Relaxed structures from a DFT study of these cases:
- an inhibitor layer of phenylphosphonic acid (bound by PhPO3H2 → PC6H6O3* + ½ H2) on bare Cu(111)
- a full inhibitor layer of phenylphosphonic acid (bound by PhPO3H2 → PC6H6O3* + ½ H2) on bare Cu(111)

They can include metastable forms and reference structures, such as a clean host or a free molecule. Learned potentials proposed many of the starting structures, and made any amorphous part.

A slab (C36Cu108H36O18P6), relaxed in r2SCAN+rVV10 with the first 54 atoms held:
204
Lattice="13.0813 0 0 -6.5407 11.3288 0 0 0 27.5" pbc="T T F"
Cu 2.907 0 6
Cu 7.267 0 6
Cu 11.628 0 6
Cu 0.727 1.259 6
Cu 5.087 1.259 6
Cu 9.448 1.259 6
Cu -1.454 2.518 6
Cu 2.907 2.518 6
Cu 7.267 2.518 6
Cu 0.727 3.776 6
Cu 5.087 3.776 6
Cu 9.448 3.776 6
Cu -1.454 5.035 6
Cu 2.907 5.035 6
Cu 7.267 5.035 6
Cu -3.634 6.294 6
Cu 0.727 6.294 6
Cu 5.087 6.294 6
Cu -1.454 7.553 6
Cu 2.907 7.553 6
Cu 7.267 7.553 6
Cu -3.634 8.811 6
Cu 0.727 8.811 6
Cu 5.087 8.811 6
Cu -5.814 10.07 6
Cu -1.453 10.07 6
Cu 2.907 10.07 6
Cu 1.454 0 8.055
Cu 5.814 0 8.055
Cu 10.174 0 8.055
Cu -0.727 1.259 8.055
Cu 3.634 1.259 8.055
Cu 7.994 1.259 8.055
Cu 1.454 2.518 8.055
Cu 5.814 2.518 8.055
Cu 10.174 2.518 8.055
Cu -0.727 3.776 8.055
Cu 3.634 3.776 8.055
Cu 7.994 3.776 8.055
Cu -2.907 5.035 8.055
Cu 1.454 5.035 8.055
Cu 5.814 5.035 8.055
Cu -0.727 6.294 8.055
Cu 3.634 6.294 8.055
Cu 7.994 6.294 8.055
Cu -2.907 7.553 8.055
Cu 1.454 7.553 8.055
Cu 5.814 7.553 8.055
Cu -5.087 8.811 8.055
Cu -0.727 8.811 8.055
Cu 3.634 8.811 8.055
Cu -2.907 10.07 8.055
Cu 1.454 10.07 8.055
Cu 5.814 10.07 8.055
Cu 2.187 1.244 10.134
Cu 6.533 1.243 10.088
Cu -0.015 2.512 10.101
Cu 4.353 2.493 10.132
Cu 8.727 2.498 10.127
Cu 2.186 3.737 10.083
Cu 6.532 3.756 10.076
Cu 10.893 3.75 10.147
Cu -0.029 5.026 10.09
Cu 4.358 5.024 10.071
Cu 8.738 5.016 10.12
Cu -2.209 6.301 10.14
Cu 2.146 6.275 10.079
Cu 6.52 6.28 10.088
Cu -0.035 7.518 10.142
Cu 4.358 7.533 10.136
Cu 8.707 7.527 10.074
Cu -2.186 8.793 10.082
Cu 2.174 8.794 10.07
Cu 6.51 8.799 10.098
Cu -0.013 10.046 10.074
Cu -4.37 10.073 10.087
Cu 4.368 10.053 10.134
Cu -2.199 11.315 10.119
Cu 2.195 11.327 10.091
Cu 6.516 11.327 10.092
Cu 10.897 1.251 10.18
Cu 0.767 3.775 12.046
Cu 2.911 5.04 12.03
Cu -3.665 8.808 12.037
Cu 0.729 1.233 12.089
Cu 5.117 1.211 12.133
Cu 7.223 2.526 12.085
Cu 5.063 3.775 12.105
Cu 7.25 5.024 12.055
Cu -1.507 5.083 12.111
Cu 2.861 7.519 12.099
Cu 7.241 7.546 12.083
Cu 0.738 8.789 12.11
Cu -1.435 10.045 12.096
Cu 2.878 10.006 12.094
Cu 7.249 10.035 12.076
Cu 0.727 11.262 12.062
Cu 9.411 1.193 12.196
Cu -1.427 2.504 12.217
Cu 2.904 2.514 12.21
Cu 9.423 3.758 12.186
Cu 0.715 6.287 12.182
Cu 5.082 6.253 12.173
Cu 9.371 6.302 12.184
Cu -1.448 7.585 12.22
Cu 5.065 8.739 12.226
Cu -3.671 11.267 12.197
Cu 5.094 11.29 12.186
O 0.845 4.737 13.887
O 5.13 5.292 14.02
O -1.994 8.269 14.05
O -0.698 2.667 14.117
O 9.133 6.599 14.134
O 5.404 11.185 14.136
O 5.207 1.12 14.16
O 9.058 1.177 14.243
O -3.55 11.247 14.249
O 3.015 2.423 14.302
O 7.063 2.756 14.339
O 9.324 3.703 14.274
O -1.551 5.038 14.335
O 5.02 8.665 14.295
H 6.329 2.036 14.439
H -2.435 4.587 14.478
P -0.313 4.047 14.6
P 3.769 1.148 14.723
H 3.916 7.64 14.705
P 8.558 2.503 14.794
P -3.201 7.729 14.815
H -3.893 9.826 14.822
H 2.877 11.113 14.813
P 4.775 10.049 14.903
H 3.18 3.651 15.035
O 3.333 6.849 14.952
O 3.205 10.184 15.016
O -4.214 8.913 15.084
P 4.258 5.605 15.219
H 6.751 7.071 15.566
O 3.31 4.475 15.652
H -5.795 10.954 15.976
H 9.494 5.227 16.232
H -0.805 11.192 16.335
C -0.006 4.014 16.354
H 0.879 5.977 16.391
C 3.994 1.121 16.502
C 6.401 6.753 16.543
C -2.731 7.179 16.458
H -0.774 2.026 16.589
C 8.539 2.416 16.579
C 5.404 10.106 16.578
H 10.156 0.997 16.68
C 5.24 5.984 16.661
H 6.905 3.807 16.807
C 6.692 10.596 16.809
C -3.069 5.901 16.903
C 5.078 0.397 17.014
H 2.329 2.4 16.985
C 0.59 5.113 16.978
H -1.857 9.07 16.999
C -0.348 2.883 17.096
C 9.438 1.58 17.244
C 7.608 3.157 17.314
C -2.108 8.07 17.334
C 3.164 1.829 17.372
H 3.625 9.286 17.468
H 7.992 7.726 17.594
C 7.105 7.113 17.684
C 4.626 9.661 17.651
C 4.796 5.574 17.922
H 3.901 4.968 18.003
C -5.883 10.63 18.102
C -2.781 5.513 18.205
C 0.827 5.078 18.344
H -4.88 11.002 18.275
C 5.324 0.379 18.379
C -0.113 2.858 18.465
H 10.038 4.516 18.537
C 9.408 1.482 18.628
C -1.834 7.686 18.639
C 3.421 1.813 18.739
C 7.576 3.048 18.697
H 1.283 5.932 18.832
H -0.363 11.162 18.764
C 6.664 6.703 18.936
C 5.132 9.712 18.942
H -0.372 1.974 19.036
H 10.108 0.824 19.131
C 0.469 3.956 19.088
C 5.512 5.935 19.056
C -2.169 6.407 19.074
C 4.497 1.092 19.242
C 6.418 10.195 19.167
H 6.844 3.615 19.257
H -1.358 8.386 19.317
C 8.474 2.213 19.354
H 2.772 2.369 19.405
H 7.223 6.99 19.821
H 4.529 9.361 19.771
H 5.17 5.612 20.034
H -1.946 6.104 20.091
H 0.646 3.938 20.158
H 6.816 10.223 20.176
H 4.699 1.092 20.307
H 8.443 2.132 20.435
